Relaxed surfaces of ZnGa2GeN4 (I-42m)

Miller indices refer to the conventional cell with roughly a = 4.5 Å, c = 8.9 Å. A slab's termination, or an adsorbate's site, needn't be the most stable one. Unless it was free, the lattice is the bulk crystal's, which may come from another functional.

A (103) slab (10 Ga, 5 Ge, 20 N and 5 Zn atoms), relaxed in r2SCAN+rVV10 with the first 14 atoms held:
40
Lattice="4.514 0 0 -2.257 8.0881 0 0 0 25.9359" pbc="T T F"
N 1.2 6.45 10.945
Ga 0 7.939 11.291
N 3.314 1.459 11.559
Ge 2.257 2.95 11.908
N -1.2 4.441 12.257
Ga 2.257 6.049 12.525
N -1.057 7.538 12.871
Zn 0 1.061 13.143
N 1.2 2.671 13.414
Ga 0 4.16 13.76
N 1.057 5.768 14.028
Ge 0 7.259 14.377
N 3.314 0.662 14.726
Ga 2.257 2.27 14.994
Ge 0.344 2.156 7.152
N 1.038 3.834 7.335
Ga 0.207 5.411 7.839
N 1.156 6.988 7.925
Zn 2.35 0.468 8.262
N 3.459 2.107 8.447
Ga 2.305 3.607 8.781
N -1.223 5.233 9.085
Ge 2.232 6.748 9.387
N 1.044 0.142 9.771
Ga 0.003 1.749 10.074
N 1.211 3.231 10.395
Zn 0.006 4.842 10.695
N 3.464 3.737 15.346
Zn 2.231 5.356 15.59
N -1.072 6.981 15.811
Ga 0.021 0.352 16.22
N 1.089 1.951 16.614
Ge -0.042 3.47 16.935
N 0.889 5.033 17.173
Ga -0.137 6.692 17.474
N 1.467 7.742 17.847
Zn 2.583 1.601 18.084
N 3.333 3.374 18.39
Ga 2.339 5.002 18.381
N -1.899 6.935 18.587
